Relaxed structures from a DFT study of the etch step (*Si)2(*SiH)Si(NH2) + HF(g) → (*Si)2SiF(NH2) + *SiH2 (HF breaking the Si-Si dimer bond) on Si(100)-(2×1), with one NH2 and one H on each dimer, and every NH2 on the same side of the row

They can include metastable forms, forms that only their symmetry keeps from distorting, and reference structures, such as a clean host or a free molecule. Many lattices were held, and may come from another functional. Learned potentials proposed many of the starting structures, and made any amorphous part.

A slab (1 F, 29 H, 4 N and 56 Si atoms), relaxed in r2SCAN+rVV10 with the first 32 atoms held:
90
Lattice="10.8715 0 0 0 10.8715 0 0 0 25" pbc="T T F"
H 0.806 0.806 6.005
H 6.239 0.804 6
H 1.912 1.912 6.005
H 7.35 1.914 6
H 3.524 3.524 6.005
H 8.957 3.522 6
H 4.63 4.63 6.005
H 10.068 4.632 6
H 0.804 6.239 6
H 6.242 6.242 6.005
H 7.348 7.348 6.005
H 1.914 7.35 6
H 3.522 8.957 6
H 8.959 8.959 6.005
H 4.632 10.068 6
H 10.066 10.066 6.005
Si 0 0 6.928
Si 5.436 0 6.928
Si 2.718 2.718 6.928
Si 8.154 2.718 6.928
Si 0 5.436 6.928
Si 5.436 5.436 6.928
Si 2.718 8.154 6.928
Si 8.154 8.154 6.928
Si 4.077 1.359 8.287
Si 9.513 1.359 8.287
Si 1.359 4.077 8.287
Si 6.795 4.077 8.287
Si 4.077 6.795 8.287
Si 9.513 6.795 8.287
Si 1.359 9.513 8.287
Si 6.795 9.513 8.287
Si 8.131 0.024 9.643
Si 5.46 2.698 9.643
Si 10.847 2.741 9.641
Si 8.172 5.413 9.642
Si 2.696 5.46 9.643
Si 0.024 8.134 9.642
Si 5.412 8.176 9.643
Si 2.741 10.844 9.64
Si 1.355 1.353 10.91
Si 4.083 4.084 10.919
Si 6.791 6.795 10.922
Si 9.514 9.515 10.918
Si 6.796 1.361 11.081
Si 9.507 4.074 11.077
Si 1.364 6.799 11.08
Si 4.074 9.508 11.081
Si -0.001 0.002 12.24
Si 2.729 2.703 12.212
Si 8.161 8.148 12.229
Si 5.434 5.443 12.253
Si 8.158 2.714 12.486
Si 10.87 5.437 12.463
Si 2.726 8.146 12.492
Si 5.443 10.861 12.472
Si 9.6 1.295 13.74
Si 4.009 1.423 13.711
Si 1.437 3.996 13.679
Si 6.728 4.152 13.73
Si 9.442 6.861 13.721
Si 6.888 9.443 13.711
Si 1.284 9.583 13.724
Si 4.174 6.744 13.767
Si 2.214 0.507 14.93
Si 4.931 3.213 14.928
Si 3.222 4.914 14.909
Si 7.653 5.94 14.95
Si 10.357 8.66 14.932
Si 0.534 2.239 14.961
Si 5.988 7.686 14.999
Si 8.663 10.386 14.969
H 2.593 0.139 16.332
H 5.274 2.843 16.335
H 8.053 5.558 16.338
H 10.74 8.279 16.329
N 0.286 2.784 16.605
N 2.799 5.292 16.606
N 5.771 8.212 16.634
N 8.333 10.861 16.608
H 7.897 0.892 16.748
H 10.51 3.558 16.715
H 2.255 6.145 16.705
H 5.225 9.051 16.789
H 2.256 4.539 17.03
H 7.866 10.169 17.185
H 0.035 2.064 17.274
H 5.515 7.484 17.298
H 4.126 5.489 17.361
F 5.026 5.639 17.768

A slab (1 F, 29 H, 4 N and 56 Si atoms), relaxed in r2SCAN+rVV10 with the first 32 atoms held:
90
Lattice="10.8715 0 0 0 10.8715 0 0 0 25" pbc="T T F"
H 0.806 0.806 6.005
H 6.239 0.804 6
H 1.912 1.912 6.005
H 7.35 1.914 6
H 3.524 3.524 6.005
H 8.957 3.522 6
H 4.63 4.63 6.005
H 10.068 4.632 6
H 0.804 6.239 6
H 6.242 6.242 6.005
H 7.348 7.348 6.005
H 1.914 7.35 6
H 3.522 8.957 6
H 8.959 8.959 6.005
H 4.632 10.068 6
H 10.066 10.066 6.005
Si 0 0 6.928
Si 5.436 0 6.928
Si 2.718 2.718 6.928
Si 8.154 2.718 6.928
Si 0 5.436 6.928
Si 5.436 5.436 6.928
Si 2.718 8.154 6.928
Si 8.154 8.154 6.928
Si 4.077 1.359 8.287
Si 9.513 1.359 8.287
Si 1.359 4.077 8.287
Si 6.795 4.077 8.287
Si 4.077 6.795 8.287
Si 9.513 6.795 8.287
Si 1.359 9.513 8.287
Si 6.795 9.513 8.287
Si 8.131 0.023 9.643
Si 5.46 2.696 9.641
Si 10.847 2.741 9.64
Si 8.172 5.416 9.643
Si 2.696 5.46 9.642
Si 0.022 8.134 9.642
Si 5.413 8.176 9.643
Si 2.743 10.844 9.64
Si 1.357 1.353 10.908
Si 4.083 4.081 10.916
Si 6.793 6.798 10.924
Si 9.511 9.514 10.921
Si 6.794 1.36 11.081
Si 9.506 4.075 11.076
Si 1.362 6.801 11.078
Si 4.078 9.509 11.083
Si 0.004 0 12.236
Si 2.729 2.703 12.212
Si 5.439 5.434 12.246
Si 8.157 8.154 12.241
Si 8.156 2.714 12.482
Si 10.869 5.439 12.461
Si 2.725 8.148 12.488
Si 5.443 10.864 12.478
Si 9.601 1.295 13.729
Si 4.006 1.424 13.714
Si 1.435 3.997 13.675
Si 6.731 4.152 13.731
Si 4.17 6.732 13.746
Si 9.437 6.856 13.723
Si 6.883 9.447 13.731
Si 1.291 9.588 13.724
Si 2.212 0.511 14.939
Si 4.931 3.215 14.928
Si 3.22 4.914 14.905
Si 7.64 5.95 14.949
Si 10.369 8.652 14.926
Si 0.529 2.24 14.955
Si 5.945 7.69 14.99
Si 8.686 10.382 14.968
H 2.585 0.145 16.34
H 5.274 2.846 16.335
H 8.043 5.566 16.337
H 10.742 8.281 16.329
N 0.266 2.798 16.593
N 2.797 5.313 16.596
N 5.491 8.241 16.554
N 8.44 10.865 16.623
H 10.492 3.576 16.684
H 2.281 6.185 16.689
H 7.864 0.804 16.812
H 5.806 9.136 16.894
H 2.233 4.579 17.026
H 10.861 2.082 17.256
H 4.118 5.501 17.346
H 5.348 7.555 17.289
H 8.276 10.15 17.318
F 5.022 5.658 17.746

A slab (1 F, 29 H, 4 N and 56 Si atoms), relaxed in r2SCAN+rVV10 with the first 32 atoms held:
90
Lattice="10.8715 0 0 0 10.8715 0 0 0 25" pbc="T T F"
H 0.806 0.806 6.005
H 6.239 0.804 6
H 1.912 1.912 6.005
H 7.35 1.914 6
H 3.524 3.524 6.005
H 8.957 3.522 6
H 4.63 4.63 6.005
H 10.068 4.632 6
H 0.804 6.239 6
H 6.242 6.242 6.005
H 7.348 7.348 6.005
H 1.914 7.35 6
H 3.522 8.957 6
H 8.959 8.959 6.005
H 4.632 10.068 6
H 10.066 10.066 6.005
Si 0 0 6.928
Si 5.436 0 6.928
Si 2.718 2.718 6.928
Si 8.154 2.718 6.928
Si 0 5.436 6.928
Si 5.436 5.436 6.928
Si 2.718 8.154 6.928
Si 8.154 8.154 6.928
Si 4.077 1.359 8.287
Si 9.513 1.359 8.287
Si 1.359 4.077 8.287
Si 6.795 4.077 8.287
Si 4.077 6.795 8.287
Si 9.513 6.795 8.287
Si 1.359 9.513 8.287
Si 6.795 9.513 8.287
Si 8.131 0.022 9.641
Si 5.454 2.696 9.644
Si 10.849 2.742 9.643
Si 8.178 5.414 9.64
Si 2.695 5.457 9.642
Si 0.022 8.129 9.642
Si 5.412 8.179 9.642
Si 2.741 10.851 9.641
Si 1.361 1.361 10.918
Si 4.071 4.076 10.924
Si 6.799 6.799 10.913
Si 9.511 9.51 10.914
Si 6.794 1.358 11.077
Si 9.513 4.08 11.081
Si 1.36 6.792 11.08
Si 4.075 9.517 11.079
Si 2.716 2.713 12.249
Si 5.446 5.434 12.225
Si 8.155 8.154 12.237
Si 0.009 10.86 12.225
Si 8.157 2.713 12.472
Si 0.006 5.432 12.485
Si 2.72 8.151 12.472
Si 5.442 10.868 12.479
Si 9.598 1.281 13.7
Si 4.007 1.423 13.729
Si 1.413 3.981 13.747
Si 6.726 4.146 13.716
Si 4.172 6.735 13.707
Si 9.446 6.872 13.724
Si 6.874 9.442 13.729
Si 1.296 9.586 13.721
Si 2.211 0.508 14.938
Si 4.932 3.228 14.934
Si 3.228 4.94 14.897
Si 7.658 5.932 14.93
Si 10.364 8.671 14.936
Si 0.47 2.198 14.993
Si 5.967 7.646 14.969
Si 8.666 10.393 14.958
H 2.592 0.109 16.328
H 5.301 2.883 16.341
H 8.014 5.567 16.337
H 10.741 8.29 16.335
N 8.356 0.069 16.587
N 10.762 2.602 16.567
N 2.747 5.359 16.572
H 1.847 5.832 16.618
N 5.688 8.063 16.633
H 7.741 0.872 16.665
H 10.09 1.942 16.946
H 5.017 8.773 16.893
H 3.421 5.956 17.044
H 8.039 10.233 17.241
H 0.612 2.801 17.257
H 2.607 4.047 17.363
H 5.808 7.378 17.364
F 2.494 3.163 17.808

A slab (1 F, 29 H, 4 N and 56 Si atoms), relaxed in r2SCAN+rVV10 with the first 32 atoms held:
90
Lattice="10.8715 0 0 0 10.8715 0 0 0 25" pbc="T T F"
H 0.806 0.806 6.005
H 6.239 0.804 6
H 1.912 1.912 6.005
H 7.35 1.914 6
H 3.524 3.524 6.005
H 8.957 3.522 6
H 4.63 4.63 6.005
H 10.068 4.632 6
H 0.804 6.239 6
H 6.242 6.242 6.005
H 7.348 7.348 6.005
H 1.914 7.35 6
H 3.522 8.957 6
H 8.959 8.959 6.005
H 4.632 10.068 6
H 10.066 10.066 6.005
Si 0 0 6.928
Si 5.436 0 6.928
Si 2.718 2.718 6.928
Si 8.154 2.718 6.928
Si 0 5.436 6.928
Si 5.436 5.436 6.928
Si 2.718 8.154 6.928
Si 8.154 8.154 6.928
Si 4.077 1.359 8.287
Si 9.513 1.359 8.287
Si 1.359 4.077 8.287
Si 6.795 4.077 8.287
Si 4.077 6.795 8.287
Si 9.513 6.795 8.287
Si 1.359 9.513 8.287
Si 6.795 9.513 8.287
Si 8.132 0.023 9.641
Si 5.458 2.697 9.642
Si 10.849 2.741 9.643
Si 8.172 5.415 9.642
Si 2.695 5.459 9.642
Si 0.023 8.132 9.642
Si 5.412 8.178 9.643
Si 2.742 10.846 9.64
Si 1.36 1.355 10.913
Si 4.079 4.081 10.919
Si 6.792 6.797 10.92
Si 9.512 9.513 10.917
Si 6.794 1.358 11.077
Si 9.508 4.078 11.077
Si 1.363 6.798 11.078
Si 4.073 9.51 11.082
Si 2.727 2.708 12.226
Si 5.428 5.445 12.244
Si 8.158 8.151 12.234
Si 0.007 10.865 12.233
Si 8.156 2.712 12.477
Si 0.002 5.436 12.467
Si 2.728 8.143 12.486
Si 5.447 10.86 12.475
Si 9.596 1.285 13.718
Si 4.003 1.41 13.718
Si 1.428 3.992 13.696
Si 6.73 4.157 13.716
Si 9.447 6.865 13.719
Si 6.882 9.44 13.726
Si 1.292 9.578 13.719
Si 4.158 6.727 13.755
Si 2.197 0.511 14.927
Si 4.91 3.241 14.892
Si 7.66 5.938 14.937
Si 10.364 8.662 14.933
Si 0.487 2.238 14.957
Si 3.178 4.93 14.956
Si 5.974 7.659 14.98
Si 8.67 10.385 14.964
H 2.582 0.136 16.325
H 5.298 2.877 16.315
H 8.04 5.558 16.331
H 10.742 8.282 16.331
N 10.85 2.779 16.521
N 8.365 0.028 16.602
N 2.613 5.166 16.588
N 5.746 8.13 16.64
H 7.868 0.905 16.705
H 1.769 5.718 16.689
H 5.096 8.883 16.83
H 10.374 2.106 17.11
H 0.661 3.306 17.056
H 5.444 4.269 17.222
H 7.937 10.207 17.208
H 3.294 5.451 17.281
H 5.607 7.378 17.304
F 5.427 5.058 17.731

A slab (1 F, 29 H, 4 N and 56 Si atoms), relaxed in r2SCAN+rVV10 with the first 32 atoms held:
90
Lattice="10.8715 0 0 0 10.8715 0 0 0 25" pbc="T T F"
H 0.806 0.806 6.005
H 6.239 0.804 6
H 1.912 1.912 6.005
H 7.35 1.914 6
H 3.524 3.524 6.005
H 8.957 3.522 6
H 4.63 4.63 6.005
H 10.068 4.632 6
H 0.804 6.239 6
H 6.242 6.242 6.005
H 7.348 7.348 6.005
H 1.914 7.35 6
H 3.522 8.957 6
H 8.959 8.959 6.005
H 4.632 10.068 6
H 10.066 10.066 6.005
Si 0 0 6.928
Si 5.436 0 6.928
Si 2.718 2.718 6.928
Si 8.154 2.718 6.928
Si 0 5.436 6.928
Si 5.436 5.436 6.928
Si 2.718 8.154 6.928
Si 8.154 8.154 6.928
Si 4.077 1.359 8.287
Si 9.513 1.359 8.287
Si 1.359 4.077 8.287
Si 6.795 4.077 8.287
Si 4.077 6.795 8.287
Si 9.513 6.795 8.287
Si 1.359 9.513 8.287
Si 6.795 9.513 8.287
Si 8.128 0.025 9.642
Si -0.001 2.733 9.643
Si 5.455 2.696 9.645
Si 8.164 5.42 9.64
Si 2.693 5.46 9.646
Si 0.021 8.13 9.639
Si 5.422 8.155 9.643
Si 2.735 10.865 9.638
Si 4.072 4.077 10.927
Si 9.509 9.509 10.912
Si 1.39 1.38 10.957
Si 9.519 4.08 11.035
Si 6.778 6.767 10.958
Si 4.074 9.511 11.031
Si 6.79 1.36 11.081
Si 1.356 6.799 11.08
Si 8.146 8.154 12.237
Si 0.006 10.87 12.22
Si 2.753 2.752 12.309
Si 5.407 5.396 12.297
Si 8.186 2.732 12.435
Si 2.726 8.183 12.444
Si 5.417 10.838 12.444
Si 10.849 5.43 12.453
Si 9.598 1.295 13.689
Si 4.024 1.383 13.742
Si 1.383 4.025 13.742
Si 6.767 4.119 13.734
Si 4.156 6.792 13.712
Si 9.437 6.866 13.715
Si 6.878 9.461 13.72
Si 1.287 9.589 13.712
Si 2.194 0.504 14.948
Si 7.649 5.943 14.938
Si 10.352 8.673 14.908
Si 8.687 10.394 14.941
Si 0.483 2.22 14.975
Si 5.665 2.485 15.016
Si 2.749 5.45 15.007
Si 5.969 7.684 14.97
H 6.716 1.426 15.134
F 3.699 4.524 15.942
N 1.782 6.469 15.971
H 2.555 0.11 16.347
H 8.034 5.587 16.342
H 2.089 7.376 16.289
H 10.654 8.369 16.341
H 5.324 2.832 16.417
H 0.949 6.168 16.451
N 0.096 2.655 16.613
N 5.693 8.167 16.618
N 8.487 10.82 16.624
H 10.436 3.508 16.743
H 7.837 0.703 16.817
H 5.256 9.063 16.788
H 10.541 1.917 17.164
H 8.275 10.045 17.242
H 5.344 7.478 17.272

A slab (1 F, 29 H, 4 N and 56 Si atoms), relaxed in r2SCAN+rVV10 with the first 32 atoms held:
90
Lattice="10.8715 0 0 0 10.8715 0 0 0 25" pbc="T T F"
H 0.806 0.806 6.006
H 6.239 0.804 6
H 1.912 1.912 6.006
H 7.35 1.914 6
H 3.524 3.524 6.006
H 8.957 3.522 6
H 4.63 4.63 6.006
H 10.068 4.632 6
H 0.804 6.239 6
H 6.242 6.242 6.006
H 7.348 7.348 6.006
H 1.914 7.35 6
H 3.522 8.957 6
H 8.959 8.959 6.006
H 4.632 10.068 6
H 10.066 10.066 6.006
Si 0 0 6.928
Si 5.436 0 6.928
Si 2.718 2.718 6.928
Si 8.154 2.718 6.928
Si 0 5.436 6.928
Si 5.436 5.436 6.928
Si 2.718 8.154 6.928
Si 8.154 8.154 6.928
Si 4.077 1.359 8.287
Si 9.513 1.359 8.287
Si 1.359 4.077 8.287
Si 6.795 4.077 8.287
Si 4.077 6.795 8.287
Si 9.513 6.795 8.287
Si 1.359 9.513 8.287
Si 6.795 9.513 8.287
Si 8.13 0.024 9.642
Si -0.001 2.734 9.644
Si 5.456 2.697 9.646
Si 8.161 5.422 9.641
Si 2.693 5.46 9.646
Si 0.021 8.131 9.64
Si 5.422 8.155 9.644
Si 2.736 10.863 9.638
Si 4.074 4.079 10.928
Si 9.509 9.51 10.914
Si 1.391 1.379 10.956
Si 9.519 4.084 11.035
Si 6.775 6.768 10.963
Si 4.074 9.508 11.035
Si 6.794 1.36 11.081
Si 1.356 6.798 11.081
Si 8.147 8.154 12.241
Si 0.01 10.869 12.222
Si 2.757 2.748 12.305
Si 5.403 5.398 12.306
Si 8.184 2.739 12.436
Si 2.726 8.176 12.448
Si 5.423 10.836 12.44
Si 10.846 5.433 12.455
Si 9.59 1.292 13.684
Si 4.031 1.379 13.736
Si 1.378 4.014 13.73
Si 6.769 4.124 13.741
Si 4.148 6.787 13.728
Si 9.435 6.868 13.722
Si 6.873 9.457 13.723
Si 1.291 9.587 13.712
Si 2.199 0.508 14.933
Si 10.351 8.681 14.911
Si 8.679 10.398 14.943
Si 0.464 2.216 14.962
Si 5.665 2.485 15.014
Si 2.725 5.439 15.007
Si 7.651 5.943 14.952
Si 5.967 7.679 14.977
H 6.717 1.427 15.127
F 3.67 4.51 15.947
N 1.726 6.404 15.993
H 2.558 0.117 16.336
H 0.803 6.131 16.293
H 1.978 7.32 16.329
H 10.659 8.376 16.344
H 5.323 2.822 16.417
H 8.029 5.591 16.355
N 10.743 2.66 16.53
N 5.693 8.168 16.624
N 8.479 10.857 16.62
H 7.77 0.69 16.795
H 5.194 9.035 16.783
H 10.154 1.963 16.976
H 0.527 3.042 17.2
H 5.385 7.467 17.287
H 8.328 10.085 17.26
